Relaxed crystal structures

Cs2BeCl4 (P21/m), relaxed in r2SCAN:
{"group": "P2_1/m", "cell": {"a": 6.912, "b": 7.053, "c": 9.446, "beta": 97.18}, "sites": [["Cs", "2e", 0.3024, 0.25, 0.5258], ["Cs", "2e", 0.7841, 0.25, 0.1197], ["Be", "2e", 0.2, 0.75, 0.2728], ["Cl", "2e", 0.1966, 0.75, 0.4922], ["Cl", "2e", 0.9249, 0.75, 0.1698], ["Cl", "4f", 0.3433, 0.5154, 0.2177]]}

Cs3Lu2Cl9 (P-3m1), relaxed in r2SCAN:
{"group": "P-3m1", "cell": {"a": 7.435, "c": 9.356}, "sites": [["Cs", "1a", 0, 0, 0], ["Cs", "2d", "1/3", "2/3", 0.6431], ["Lu", "2d", "1/3", "2/3", 0.1752], ["Cl", "3e", 0.5, 0, 0], ["Cl", "6i", 0.1696, 0.8304, 0.3168]]}

Cs3LuCl6 (P21/c), relaxed in r2SCAN:
{"group": "P2_1/n", "cell": {"a": 7.893, "b": 8.419, "c": 11.389, "beta": 90.56}, "sites": [["Lu", "2a", 0, 0, 0], ["Cs", "2d", 0, 0, 0.5], ["Cs", "4e", 0.5238, 0.9325, 0.2491], ["Cl", "4e", 0.0999, 0.0383, 0.2152], ["Cl", "4e", 0.7313, 0.1665, 0.0431], ["Cl", "4e", 0.1594, 0.2586, 0.9413]]}

CsCaCl3 (Cmcm), relaxed in PBE:
{"group": "Cmcm", "cell": {"a": 4.194, "b": 14.656, "c": 10.574}, "sites": [["Cs", "4c", 0, 0.2561, 0.25], ["Ca", "4a", 0, 0, 0], ["Cl", "4c", 0, 0.9478, 0.25], ["Cl", "8f", 0, 0.6222, 0.0435]]}

CsSrCl3 (Cmcm), relaxed in PBE:
{"group": "Cmcm", "cell": {"a": 4.4, "b": 14.932, "c": 10.908}, "sites": [["Cs", "4c", 0, 0.2557, 0.25], ["Sr", "4a", 0, 0, 0], ["Cl", "4c", 0, 0.9362, 0.25], ["Cl", "8f", 0, 0.6259, 0.049]]}

CsLiCl2 (C2/c), relaxed in PBE:
{"group": "C2/c", "cell": {"a": 7.576, "b": 12.349, "c": 5.793, "beta": 111.44}, "sites": [["Cs", "4e", 0, 0.3521, 0.25], ["Li", "4e", 0, 0.9924, 0.25], ["Cl", "8f", 0.1947, 0.1008, 0.1079]]}

CsSrCl3 (Cmcm), relaxed in r2SCAN:
{"group": "Cmcm", "cell": {"a": 4.355, "b": 14.442, "c": 10.958}, "sites": [["Cs", "4c", 0, 0.254, 0.25], ["Sr", "4a", 0, 0, 0], ["Cl", "4c", 0, 0.9418, 0.25], ["Cl", "8f", 0, 0.6303, 0.0456]]}
